Relaxed structures from a DFT study of the reaction SiH3* → SiH2* + H* (decomposition of an adsorbed fragment; the group's H moves to a surface Si atom that is three or more bonds from its site, and its Si atom bonds to a surface Si atom that is two bonds from its site) at the two atoms of one dimer (Si-SiH3 and Si-H) on otherwise clean Si(001)-2×1, strained by +1.5% in its plane

They can include metastable forms and reference structures, such as a clean host or a free molecule. Learned potentials proposed many of the starting structures, and made any amorphous part.

A slab (H36Si113), relaxed in r2SCAN+rVV10 with the first 64 atoms held:
149
Lattice="15.6054 0 0 0 15.6054 0 0 0 25" pbc="T T F"
H 1.951 0.807 6
H 5.852 0.807 6
H 9.753 0.807 6
H 13.655 0.807 6
H 1.951 3.094 6
H 5.852 3.094 6
H 9.753 3.094 6
H 13.655 3.094 6
H 1.951 4.708 6
H 5.852 4.708 6
H 9.753 4.708 6
H 13.655 4.708 6
H 1.951 6.996 6
H 5.852 6.996 6
H 9.753 6.996 6
H 13.655 6.996 6
H 1.951 8.61 6
H 5.852 8.61 6
H 9.753 8.61 6
H 13.655 8.61 6
H 1.951 10.897 6
H 5.852 10.897 6
H 9.753 10.897 6
H 13.655 10.897 6
H 1.951 12.511 6
H 5.852 12.511 6
H 9.753 12.511 6
H 13.655 12.511 6
H 1.951 14.798 6
H 5.852 14.798 6
H 9.753 14.798 6
H 13.655 14.798 6
Si 1.951 1.951 6.955
Si 5.852 1.951 6.955
Si 9.753 1.951 6.955
Si 13.655 1.951 6.955
Si 1.951 5.852 6.955
Si 5.852 5.852 6.955
Si 9.753 5.852 6.955
Si 13.655 5.852 6.955
Si 1.951 9.753 6.955
Si 5.852 9.753 6.955
Si 9.753 9.753 6.955
Si 13.655 9.753 6.955
Si 1.951 13.655 6.955
Si 5.852 13.655 6.955
Si 9.753 13.655 6.955
Si 13.655 13.655 6.955
Si 0 1.951 8.3
Si 3.901 1.951 8.3
Si 7.803 1.951 8.3
Si 11.704 1.951 8.3
Si 0 5.852 8.3
Si 3.901 5.852 8.3
Si 7.803 5.852 8.3
Si 11.704 5.852 8.3
Si 0 9.753 8.3
Si 3.901 9.753 8.3
Si 7.803 9.753 8.3
Si 11.704 9.753 8.3
Si 0 13.655 8.3
Si 3.901 13.655 8.3
Si 7.803 13.655 8.3
Si 11.704 13.655 8.3
Si 3.916 0 9.646
Si 7.739 0 9.639
Si 11.718 0 9.644
Si 15.542 0 9.638
Si 3.962 3.899 9.636
Si 7.789 3.9 9.645
Si 11.762 3.902 9.645
Si 15.588 3.901 9.645
Si 3.914 7.803 9.644
Si 7.744 7.803 9.636
Si 11.729 7.803 9.638
Si 15.543 7.803 9.638
Si 3.962 11.706 9.636
Si 7.789 11.705 9.645
Si 11.762 11.703 9.644
Si 15.588 11.704 9.645
Si 1.915 0 10.88
Si 9.718 0 10.88
Si 1.984 3.901 10.879
Si 9.782 3.905 10.894
Si 1.916 7.803 10.882
Si 9.73 7.803 10.867
Si 1.984 11.705 10.878
Si 9.782 11.701 10.894
Si 5.825 0 11.093
Si 13.627 0 11.089
Si 5.877 3.894 11.082
Si 13.68 3.904 11.094
Si 5.827 7.803 11.081
Si 13.633 7.802 11.09
Si 5.877 11.711 11.082
Si 13.68 11.701 11.094
Si 9.751 1.947 12.194
Si 1.952 1.951 12.187
Si 1.951 5.85 12.188
Si 9.786 5.863 12.178
Si 9.787 9.743 12.177
Si 1.951 9.756 12.187
Si 1.952 13.654 12.187
Si 9.752 13.659 12.195
Si 13.658 1.949 12.488
Si 5.853 1.95 12.493
Si 5.84 5.847 12.471
Si 13.649 5.854 12.492
Si 5.84 9.758 12.471
Si 13.649 9.751 12.493
Si 5.853 13.655 12.493
Si 13.658 13.656 12.487
Si 0.121 1.845 13.717
Si 7.921 1.836 13.727
Si 11.591 2.045 13.717
Si 3.783 2.056 13.717
Si 3.783 5.744 13.716
Si 11.573 5.81 13.712
Si 7.922 5.895 13.664
Si 0.116 5.955 13.714
Si 0.117 9.649 13.714
Si 7.922 9.711 13.663
Si 11.573 9.796 13.711
Si 3.783 9.864 13.716
Si 3.783 13.548 13.717
Si 11.592 13.56 13.718
Si 0.121 13.758 13.717
Si 7.92 13.769 13.728
Si 2.903 -0.001 14.44
Si 10.703 -0.001 14.45
Si 0.999 3.902 14.442
Si 8.836 3.876 14.433
Si 2.911 7.803 14.439
Si 1.002 11.702 14.441
Si 8.837 11.73 14.433
Si 8.599 7.803 14.904
Si 11.01 7.803 14.88
Si 0.677 -0.001 15.137
Si 3.228 3.9 15.139
Si 11.05 3.92 15.084
Si 0.684 7.802 15.127
Si 3.23 11.705 15.143
Si 11.052 11.684 15.086
Si 8.475 0 15.151
H 11.497 7.803 16.291
H 6.135 7.815 16.856
Si 7.614 7.805 17.023
H 8.006 6.588 17.778
H 8.022 9.014 17.782

A slab (H36Si113), relaxed in r2SCAN+rVV10 with the first 64 atoms held:
149
Lattice="15.6054 0 0 0 15.6054 0 0 0 25" pbc="T T F"
H 1.951 0.807 6
H 5.852 0.807 6
H 9.753 0.807 6
H 13.655 0.807 6
H 1.951 3.094 6
H 5.852 3.094 6
H 9.753 3.094 6
H 13.655 3.094 6
H 1.951 4.708 6
H 5.852 4.708 6
H 9.753 4.708 6
H 13.655 4.708 6
H 1.951 6.996 6
H 5.852 6.996 6
H 9.753 6.996 6
H 13.655 6.996 6
H 1.951 8.61 6
H 5.852 8.61 6
H 9.753 8.61 6
H 13.655 8.61 6
H 1.951 10.897 6
H 5.852 10.897 6
H 9.753 10.897 6
H 13.655 10.897 6
H 1.951 12.511 6
H 5.852 12.511 6
H 9.753 12.511 6
H 13.655 12.511 6
H 1.951 14.798 6
H 5.852 14.798 6
H 9.753 14.798 6
H 13.655 14.798 6
Si 1.951 1.951 6.955
Si 5.852 1.951 6.955
Si 9.753 1.951 6.955
Si 13.655 1.951 6.955
Si 1.951 5.852 6.955
Si 5.852 5.852 6.955
Si 9.753 5.852 6.955
Si 13.655 5.852 6.955
Si 1.951 9.753 6.955
Si 5.852 9.753 6.955
Si 9.753 9.753 6.955
Si 13.655 9.753 6.955
Si 1.951 13.655 6.955
Si 5.852 13.655 6.955
Si 9.753 13.655 6.955
Si 13.655 13.655 6.955
Si 0 1.951 8.3
Si 3.901 1.951 8.3
Si 7.803 1.951 8.3
Si 11.704 1.951 8.3
Si 0 5.852 8.3
Si 3.901 5.852 8.3
Si 7.803 5.852 8.3
Si 11.704 5.852 8.3
Si 0 9.753 8.3
Si 3.901 9.753 8.3
Si 7.803 9.753 8.3
Si 11.704 9.753 8.3
Si 0 13.655 8.3
Si 3.901 13.655 8.3
Si 7.803 13.655 8.3
Si 11.704 13.655 8.3
Si 15.552 0.002 9.645
Si 3.92 3.898 9.634
Si 7.763 3.902 9.626
Si 11.757 3.887 9.625
Si 15.567 3.896 9.636
Si 3.937 7.811 9.629
Si 7.763 7.805 9.628
Si 11.757 7.815 9.623
Si 15.583 7.803 9.64
Si 3.947 11.698 9.646
Si 15.567 11.706 9.649
Si 3.93 0.001 9.653
Si 7.775 0.004 9.654
Si 11.72 0.01 9.665
Si 7.775 11.697 9.656
Si 11.721 11.697 9.662
Si 9.763 3.876 10.837
Si 9.765 7.828 10.837
Si 9.737 0.033 10.948
Si 1.939 3.901 10.892
Si 1.966 7.803 10.889
Si 1.96 11.704 10.888
Si 9.741 11.672 10.946
Si 1.931 15.601 10.892
Si 5.859 0.005 11.092
Si 13.641 0.009 11.105
Si 5.838 3.898 11.05
Si 13.662 3.885 11.079
Si 5.845 7.822 11.06
Si 13.669 7.805 11.069
Si 5.865 11.682 11.1
Si 13.648 11.711 11.094
Si 9.86 5.852 12.024
Si 1.895 1.949 12.19
Si 1.972 5.853 12.203
Si 1.997 9.754 12.188
Si 1.945 13.651 12.207
Si 9.775 13.654 12.219
Si 9.738 2.005 12.257
Si 9.735 9.7 12.254
Si 13.688 5.848 12.442
Si 5.845 5.856 12.401
Si 5.874 1.973 12.478
Si 13.654 1.959 12.516
Si 5.836 9.731 12.523
Si 13.619 9.746 12.47
Si 5.837 13.649 12.473
Si 13.632 13.658 12.502
Si 8.004 5.855 13.376
Si 11.612 5.85 13.602
Si 0.126 1.957 13.737
Si 3.799 1.955 13.665
Si 11.571 1.963 13.737
Si 0.12 5.751 13.709
Si 3.826 5.961 13.719
Si 11.565 9.745 13.738
Si 0.09 9.753 13.668
Si 3.761 9.751 13.738
Si 3.79 13.541 13.727
Si 7.895 13.648 13.703
Si 0.094 13.756 13.724
Si 7.886 2.1 13.817
Si 7.881 9.604 13.814
Si 11.568 13.658 13.751
Si 2.848 3.952 14.417
Si 1.072 7.766 14.419
Si 1.06 11.742 14.429
Si 2.843 15.565 14.425
Si 8.838 0.054 14.469
Si 8.849 11.641 14.472
Si 10.982 3.966 14.867
Si 8.581 4.149 14.895
Si 8.585 7.563 14.893
Si 10.987 7.736 14.865
Si 11.047 0.017 14.99
Si 11.06 11.693 14.997
Si 0.633 0.032 15.064
Si 0.641 3.878 15.066
Si 3.282 7.831 15.08
Si 3.274 11.667 15.087
H 11.5 4.047 16.265
H 6.322 5.861 16.309
H 11.508 7.661 16.262
Si 7.812 5.857 16.407
H 8.185 5.857 17.85

A slab (H36Si113), relaxed in r2SCAN+rVV10 with the first 64 atoms held:
149
Lattice="15.6054 0 0 0 15.6054 0 0 0 25" pbc="T T F"
H 1.951 0.807 6
H 5.852 0.807 6
H 9.753 0.807 6
H 13.655 0.807 6
H 1.951 3.094 6
H 5.852 3.094 6
H 9.753 3.094 6
H 13.655 3.094 6
H 1.951 4.708 6
H 5.852 4.708 6
H 9.753 4.708 6
H 13.655 4.708 6
H 1.951 6.996 6
H 5.852 6.996 6
H 9.753 6.996 6
H 13.655 6.996 6
H 1.951 8.61 6
H 5.852 8.61 6
H 9.753 8.61 6
H 13.655 8.61 6
H 1.951 10.897 6
H 5.852 10.897 6
H 9.753 10.897 6
H 13.655 10.897 6
H 1.951 12.511 6
H 5.852 12.511 6
H 9.753 12.511 6
H 13.655 12.511 6
H 1.951 14.798 6
H 5.852 14.798 6
H 9.753 14.798 6
H 13.655 14.798 6
Si 1.951 1.951 6.955
Si 5.852 1.951 6.955
Si 9.753 1.951 6.955
Si 13.655 1.951 6.955
Si 1.951 5.852 6.955
Si 5.852 5.852 6.955
Si 9.753 5.852 6.955
Si 13.655 5.852 6.955
Si 1.951 9.753 6.955
Si 5.852 9.753 6.955
Si 9.753 9.753 6.955
Si 13.655 9.753 6.955
Si 1.951 13.655 6.955
Si 5.852 13.655 6.955
Si 9.753 13.655 6.955
Si 13.655 13.655 6.955
Si 0 1.951 8.3
Si 3.901 1.951 8.3
Si 7.803 1.951 8.3
Si 11.704 1.951 8.3
Si 0 5.852 8.3
Si 3.901 5.852 8.3
Si 7.803 5.852 8.3
Si 11.704 5.852 8.3
Si 0 9.753 8.3
Si 3.901 9.753 8.3
Si 7.803 9.753 8.3
Si 11.704 9.753 8.3
Si 0 13.655 8.3
Si 3.901 13.655 8.3
Si 7.803 13.655 8.3
Si 11.704 13.655 8.3
Si 3.929 0.004 9.644
Si 15.559 -0.001 9.633
Si 3.931 3.896 9.625
Si 7.755 3.899 9.625
Si 11.771 3.885 9.631
Si 15.596 3.896 9.642
Si 3.905 7.809 9.64
Si 7.739 7.802 9.632
Si 11.753 7.816 9.624
Si 15.569 7.806 9.627
Si 3.945 11.698 9.645
Si 7.769 0.014 9.665
Si 11.729 0.012 9.659
Si 7.773 11.698 9.656
Si 11.734 11.696 9.671
Si 15.579 11.704 9.655
Si 9.762 3.884 10.827
Si 9.752 7.846 10.827
Si 9.753 0.044 10.949
Si 1.973 3.915 10.899
Si 1.921 7.804 10.898
Si 1.969 11.686 10.899
Si 9.742 11.676 10.943
Si 1.932 15.6 10.877
Si 5.844 0.007 11.099
Si 5.838 3.898 11.053
Si 13.686 3.89 11.079
Si 5.816 7.816 11.068
Si 13.663 7.814 11.06
Si 5.864 11.679 11.095
Si 13.663 11.695 11.11
Si 13.65 15.594 11.084
Si 9.819 5.862 12.01
Si 1.946 1.945 12.175
Si 1.977 5.855 12.208
Si 1.955 9.749 12.213
Si 1.946 13.653 12.182
Si 9.776 13.661 12.218
Si 9.716 2.039 12.281
Si 9.729 9.708 12.266
Si 5.779 5.851 12.414
Si 13.75 5.858 12.428
Si 13.698 1.939 12.48
Si 5.811 1.972 12.488
Si 5.802 9.731 12.521
Si 13.681 9.731 12.5
Si 5.811 13.645 12.467
Si 13.666 13.657 12.502
Si 7.951 5.857 13.361
Si 11.652 5.892 13.536
Si 0.144 1.848 13.723
Si 3.76 2.058 13.716
Si 3.765 5.836 13.731
Si 0.151 5.988 13.741
Si 0.129 9.61 13.75
Si 11.594 9.714 13.713
Si 3.735 9.767 13.737
Si 3.767 13.537 13.722
Si 0.132 13.742 13.716
Si 7.877 13.651 13.683
Si 11.59 13.662 13.729
Si 11.651 1.857 13.756
Si 7.828 2.077 13.811
Si 7.854 9.603 13.802
Si 1 3.926 14.425
Si 10.834 3.914 14.429
Si 0.995 11.669 14.428
Si 2.909 15.599 14.442
Si 8.819 0.051 14.459
Si 8.813 11.64 14.459
Si 8.51 4.122 14.871
Si 8.57 7.555 14.874
Si 10.965 7.721 14.86
Si 3.115 7.798 14.916
Si 11.028 11.678 14.898
Si 11.036 15.581 15.04
Si 3.228 3.931 15.079
Si 3.22 11.671 15.095
Si 0.684 15.595 15.124
Si 0.679 7.796 15.22
H 11.497 7.611 16.25
H 3.765 7.795 16.264
H 6.384 5.805 16.398
Si 7.873 5.856 16.419
H 8.341 5.825 17.833

A slab (H36Si113), relaxed in r2SCAN+rVV10 with the first 64 atoms held:
149
Lattice="15.6054 0 0 0 15.6054 0 0 0 25" pbc="T T F"
H 1.951 0.807 6
H 5.852 0.807 6
H 9.753 0.807 6
H 13.655 0.807 6
H 1.951 3.094 6
H 5.852 3.094 6
H 9.753 3.094 6
H 13.655 3.094 6
H 1.951 4.708 6
H 5.852 4.708 6
H 9.753 4.708 6
H 13.655 4.708 6
H 1.951 6.996 6
H 5.852 6.996 6
H 9.753 6.996 6
H 13.655 6.996 6
H 1.951 8.61 6
H 5.852 8.61 6
H 9.753 8.61 6
H 13.655 8.61 6
H 1.951 10.897 6
H 5.852 10.897 6
H 9.753 10.897 6
H 13.655 10.897 6
H 1.951 12.511 6
H 5.852 12.511 6
H 9.753 12.511 6
H 13.655 12.511 6
H 1.951 14.798 6
H 5.852 14.798 6
H 9.753 14.798 6
H 13.655 14.798 6
Si 1.951 1.951 6.955
Si 5.852 1.951 6.955
Si 9.753 1.951 6.955
Si 13.655 1.951 6.955
Si 1.951 5.852 6.955
Si 5.852 5.852 6.955
Si 9.753 5.852 6.955
Si 13.655 5.852 6.955
Si 1.951 9.753 6.955
Si 5.852 9.753 6.955
Si 9.753 9.753 6.955
Si 13.655 9.753 6.955
Si 1.951 13.655 6.955
Si 5.852 13.655 6.955
Si 9.753 13.655 6.955
Si 13.655 13.655 6.955
Si 0 1.951 8.3
Si 3.901 1.951 8.3
Si 7.803 1.951 8.3
Si 11.704 1.951 8.3
Si 0 5.852 8.3
Si 3.901 5.852 8.3
Si 7.803 5.852 8.3
Si 11.704 5.852 8.3
Si 0 9.753 8.3
Si 3.901 9.753 8.3
Si 7.803 9.753 8.3
Si 11.704 9.753 8.3
Si 0 13.655 8.3
Si 3.901 13.655 8.3
Si 7.803 13.655 8.3
Si 11.704 13.655 8.3
Si 15.547 -0.001 9.637
Si 3.944 3.893 9.628
Si 7.773 3.897 9.631
Si 11.766 3.886 9.621
Si 15.593 3.894 9.634
Si 3.929 7.81 9.629
Si 7.757 7.804 9.632
Si 11.749 7.816 9.623
Si 15.583 7.807 9.634
Si 15.574 11.707 9.646
Si 3.928 0.002 9.654
Si 7.763 0.008 9.658
Si 11.699 0.009 9.672
Si 3.953 11.702 9.651
Si 7.78 11.703 9.658
Si 11.724 11.698 9.663
Si 9.783 3.87 10.843
Si 9.764 7.858 10.849
Si 1.971 3.885 10.888
Si 1.954 7.806 10.894
Si 1.962 11.719 10.889
Si 9.747 11.691 10.948
Si 1.919 15.601 10.882
Si 9.719 0.018 10.975
Si 5.846 -0.001 11.106
Si 5.853 3.881 11.06
Si 13.68 3.881 11.058
Si 5.832 7.826 11.062
Si 13.666 7.821 11.052
Si 5.872 11.697 11.107
Si 13.657 11.709 11.087
Si 13.632 15.591 11.087
Si 9.832 5.858 12.016
Si 1.951 1.938 12.192
Si 2.022 5.844 12.183
Si 1.996 9.764 12.193
Si 1.947 13.663 12.201
Si 9.689 2.017 12.289
Si 9.718 9.729 12.259
Si 9.723 13.648 12.265
Si 13.695 5.85 12.399
Si 5.813 5.852 12.391
Si 13.693 1.943 12.473
Si 5.856 1.958 12.502
Si 5.855 9.74 12.513
Si 13.614 9.751 12.47
Si 5.869 13.653 12.502
Si 13.649 13.651 12.503
Si 7.964 5.861 13.363
Si 11.635 5.9 13.578
Si 0.13 1.818 13.74
Si 11.648 1.93 13.735
Si 3.79 2.035 13.709
Si 0.122 5.83 13.661
Si 3.807 5.83 13.72
Si 0.088 9.772 13.672
Si 3.782 9.775 13.724
Si 11.556 9.779 13.722
Si 11.591 13.523 13.746
Si 3.798 13.565 13.711
Si 0.112 13.776 13.735
Si 7.872 1.96 13.831
Si 7.896 9.689 13.8
Si 7.913 13.667 13.76
Si 1.088 3.837 14.412
Si 1.141 7.807 14.38
Si 1.069 11.762 14.419
Si 2.904 15.6 14.444
Si 10.782 3.939 14.478
Si 10.672 15.55 14.498
Si 10.95 7.766 14.849
Si 8.448 4.09 14.86
Si 8.549 7.595 14.851
Si 8.556 11.681 14.937
Si 8.443 -0.001 15.043
Si 3.335 7.799 14.978
Si 10.972 11.656 15.045
Si 3.294 3.917 15.075
Si 3.274 11.689 15.073
Si 0.675 15.597 15.169
H 11.477 7.665 16.243
H 7.995 11.697 16.32
H 6.358 5.848 16.35
Si 7.851 5.876 16.382
H 8.295 5.847 17.805

A slab (H36Si113), relaxed in r2SCAN+rVV10 with the first 64 atoms held:
149
Lattice="15.6054 0 0 0 15.6054 0 0 0 25" pbc="T T F"
H 1.951 0.807 6
H 5.852 0.807 6
H 9.753 0.807 6
H 13.655 0.807 6
H 1.951 3.094 6
H 5.852 3.094 6
H 9.753 3.094 6
H 13.655 3.094 6
H 1.951 4.708 6
H 5.852 4.708 6
H 9.753 4.708 6
H 13.655 4.708 6
H 1.951 6.996 6
H 5.852 6.996 6
H 9.753 6.996 6
H 13.655 6.996 6
H 1.951 8.61 6
H 5.852 8.61 6
H 9.753 8.61 6
H 13.655 8.61 6
H 1.951 10.897 6
H 5.852 10.897 6
H 9.753 10.897 6
H 13.655 10.897 6
H 1.951 12.511 6
H 5.852 12.511 6
H 9.753 12.511 6
H 13.655 12.511 6
H 1.951 14.798 6
H 5.852 14.798 6
H 9.753 14.798 6
H 13.655 14.798 6
Si 1.951 1.951 6.955
Si 5.852 1.951 6.955
Si 9.753 1.951 6.955
Si 13.655 1.951 6.955
Si 1.951 5.852 6.955
Si 5.852 5.852 6.955
Si 9.753 5.852 6.955
Si 13.655 5.852 6.955
Si 1.951 9.753 6.955
Si 5.852 9.753 6.955
Si 9.753 9.753 6.955
Si 13.655 9.753 6.955
Si 1.951 13.655 6.955
Si 5.852 13.655 6.955
Si 9.753 13.655 6.955
Si 13.655 13.655 6.955
Si 0 1.951 8.3
Si 3.901 1.951 8.3
Si 7.803 1.951 8.3
Si 11.704 1.951 8.3
Si 0 5.852 8.3
Si 3.901 5.852 8.3
Si 7.803 5.852 8.3
Si 11.704 5.852 8.3
Si 0 9.753 8.3
Si 3.901 9.753 8.3
Si 7.803 9.753 8.3
Si 11.704 9.753 8.3
Si 0 13.655 8.3
Si 3.901 13.655 8.3
Si 7.803 13.655 8.3
Si 11.704 13.655 8.3
Si 15.544 0.001 9.638
Si 3.945 3.893 9.631
Si 7.779 3.897 9.635
Si 11.769 3.887 9.621
Si 15.591 3.895 9.638
Si 3.93 7.81 9.63
Si 7.761 7.807 9.637
Si 11.75 7.817 9.623
Si 15.582 7.805 9.636
Si 3.949 11.702 9.649
Si 7.77 11.7 9.65
Si 15.575 11.707 9.645
Si 3.925 0.003 9.656
Si 7.756 0.003 9.657
Si 11.697 0.007 9.669
Si 11.724 11.697 9.658
Si 9.79 3.869 10.846
Si 1.916 0.001 10.884
Si 1.971 3.887 10.889
Si 1.955 7.804 10.895
Si 9.768 7.842 10.854
Si 1.96 11.719 10.89
Si 9.74 11.676 10.928
Si 9.712 0.019 10.962
Si 5.843 0.008 11.108
Si 13.628 0.003 11.087
Si 5.856 3.884 11.062
Si 13.679 3.886 11.065
Si 5.834 7.82 11.064
Si 13.665 7.809 11.055
Si 5.867 11.696 11.104
Si 13.656 11.71 11.082
Si 9.854 5.852 12.031
Si 1.947 1.941 12.197
Si 2.023 5.843 12.188
Si 1.995 9.763 12.191
Si 9.709 13.635 12.224
Si 1.944 13.666 12.199
Si 9.698 2.001 12.274
Si 9.708 9.724 12.253
Si 13.675 5.849 12.422
Si 5.827 5.85 12.398
Si 5.864 1.966 12.512
Si 13.667 1.953 12.49
Si 5.846 9.739 12.509
Si 13.629 9.749 12.461
Si 5.857 13.656 12.492
Si 13.661 13.659 12.485
Si 7.983 5.854 13.364
Si 11.612 5.861 13.61
Si 0.12 1.828 13.739
Si 3.791 2.041 13.711
Si 11.601 2.016 13.728
Si 0.118 5.829 13.661
Si 3.813 5.829 13.721
Si 11.569 9.728 13.708
Si 0.094 9.77 13.675
Si 3.777 9.775 13.726
Si 3.791 13.57 13.711
Si 11.589 13.606 13.702
Si 7.908 13.677 13.742
Si 0.112 13.782 13.736
Si 7.893 2.002 13.835
Si 7.885 9.67 13.799
Si 2.903 0.002 14.444
Si 1.088 3.84 14.417
Si 1.142 7.801 14.383
Si 1.067 11.765 14.419
Si 10.658 0.012 14.471
Si 10.896 3.98 14.81
Si 8.505 4.116 14.876
Si 8.541 7.588 14.866
Si 10.946 7.746 14.858
Si 8.491 11.684 14.923
Si 10.894 11.674 14.853
Si 8.446 0.01 15.028
Si 3.336 7.799 14.978
Si 3.294 3.92 15.079
Si 3.272 11.692 15.075
Si 0.672 0 15.165
H 6.306 5.872 16.313
H 11.479 7.696 16.252
H 8.027 11.708 16.341
Si 7.797 5.867 16.382
H 8.201 5.868 17.818

A slab (H36Si113), relaxed in r2SCAN+rVV10 with the first 64 atoms held:
149
Lattice="15.6054 0 0 0 15.6054 0 0 0 25" pbc="T T F"
H 1.951 0.807 6
H 5.852 0.807 6
H 9.753 0.807 6
H 13.655 0.807 6
H 1.951 3.094 6
H 5.852 3.094 6
H 9.753 3.094 6
H 13.655 3.094 6
H 1.951 4.708 6
H 5.852 4.708 6
H 9.753 4.708 6
H 13.655 4.708 6
H 1.951 6.996 6
H 5.852 6.996 6
H 9.753 6.996 6
H 13.655 6.996 6
H 1.951 8.61 6
H 5.852 8.61 6
H 9.753 8.61 6
H 13.655 8.61 6
H 1.951 10.897 6
H 5.852 10.897 6
H 9.753 10.897 6
H 13.655 10.897 6
H 1.951 12.511 6
H 5.852 12.511 6
H 9.753 12.511 6
H 13.655 12.511 6
H 1.951 14.798 6
H 5.852 14.798 6
H 9.753 14.798 6
H 13.655 14.798 6
Si 1.951 1.951 6.955
Si 5.852 1.951 6.955
Si 9.753 1.951 6.955
Si 13.655 1.951 6.955
Si 1.951 5.852 6.955
Si 5.852 5.852 6.955
Si 9.753 5.852 6.955
Si 13.655 5.852 6.955
Si 1.951 9.753 6.955
Si 5.852 9.753 6.955
Si 9.753 9.753 6.955
Si 13.655 9.753 6.955
Si 1.951 13.655 6.955
Si 5.852 13.655 6.955
Si 9.753 13.655 6.955
Si 13.655 13.655 6.955
Si 0 1.951 8.3
Si 3.901 1.951 8.3
Si 7.803 1.951 8.3
Si 11.704 1.951 8.3
Si 0 5.852 8.3
Si 3.901 5.852 8.3
Si 7.803 5.852 8.3
Si 11.704 5.852 8.3
Si 0 9.753 8.3
Si 3.901 9.753 8.3
Si 7.803 9.753 8.3
Si 11.704 9.753 8.3
Si 0 13.655 8.3
Si 3.901 13.655 8.3
Si 7.803 13.655 8.3
Si 11.704 13.655 8.3
Si 15.539 0 9.64
Si 3.956 3.893 9.625
Si 7.783 3.897 9.632
Si 11.779 3.889 9.624
Si 15.595 3.899 9.641
Si 3.914 7.809 9.635
Si 7.751 7.805 9.633
Si 11.746 7.817 9.623
Si 15.553 7.806 9.633
Si 3.963 11.702 9.645
Si 3.923 0.003 9.654
Si 7.747 0.006 9.655
Si 11.7 0.008 9.662
Si 7.785 11.701 9.654
Si 11.737 11.695 9.665
Si 15.576 11.703 9.651
Si 9.795 3.873 10.84
Si 9.755 7.834 10.84
Si 1.914 -0.001 10.879
Si 9.709 0.03 10.939
Si 1.987 3.899 10.878
Si 1.922 7.804 10.879
Si 1.977 11.705 10.879
Si 9.754 11.677 10.94
Si 5.835 0.01 11.113
Si 13.621 -0.001 11.09
Si 5.863 3.88 11.06
Si 13.688 3.898 11.079
Si 5.823 7.817 11.064
Si 13.646 7.814 11.075
Si 5.88 11.7 11.103
Si 13.663 11.698 11.105
Si 9.858 5.853 12.028
Si 1.946 1.95 12.187
Si 1.97 5.851 12.184
Si 1.943 9.755 12.187
Si 1.943 13.655 12.189
Si 9.731 13.657 12.217
Si 9.698 1.999 12.254
Si 9.735 9.709 12.255
Si 5.835 5.846 12.397
Si 5.859 1.969 12.522
Si 13.656 1.953 12.485
Si 13.691 5.858 12.452
Si 5.846 9.74 12.506
Si 13.635 9.743 12.508
Si 5.845 13.654 12.5
Si 13.644 13.657 12.497
Si 7.992 5.84 13.37
Si 11.608 5.861 13.61
Si 0.117 1.845 13.72
Si 11.585 2.023 13.715
Si 3.777 2.059 13.716
Si 3.811 5.748 13.709
Si 0.135 5.955 13.703
Si 0.111 9.643 13.717
Si 11.556 9.762 13.747
Si 3.772 9.861 13.715
Si 3.773 13.551 13.72
Si 11.572 13.565 13.729
Si 7.904 13.749 13.742
Si 0.11 13.757 13.719
Si 7.904 1.992 13.828
Si 7.88 9.616 13.809
Si 2.896 0.004 14.444
Si 1.007 3.901 14.435
Si 2.913 7.798 14.434
Si 0.991 11.7 14.441
Si 10.665 0.003 14.46
Si 8.788 11.687 14.482
Si 10.922 3.987 14.87
Si 8.52 4.102 14.874
Si 8.57 7.556 14.884
Si 10.971 7.748 14.868
Si 8.456 0.033 15.092
Si 3.235 3.907 15.133
Si 0.685 7.795 15.13
Si 3.219 11.705 15.14
Si 11.007 11.677 15.059
Si 0.668 15.604 15.141
H 11.458 4.02 16.263
H 6.307 5.857 16.306
H 11.487 7.67 16.267
Si 7.798 5.839 16.39
H 8.183 5.837 17.831
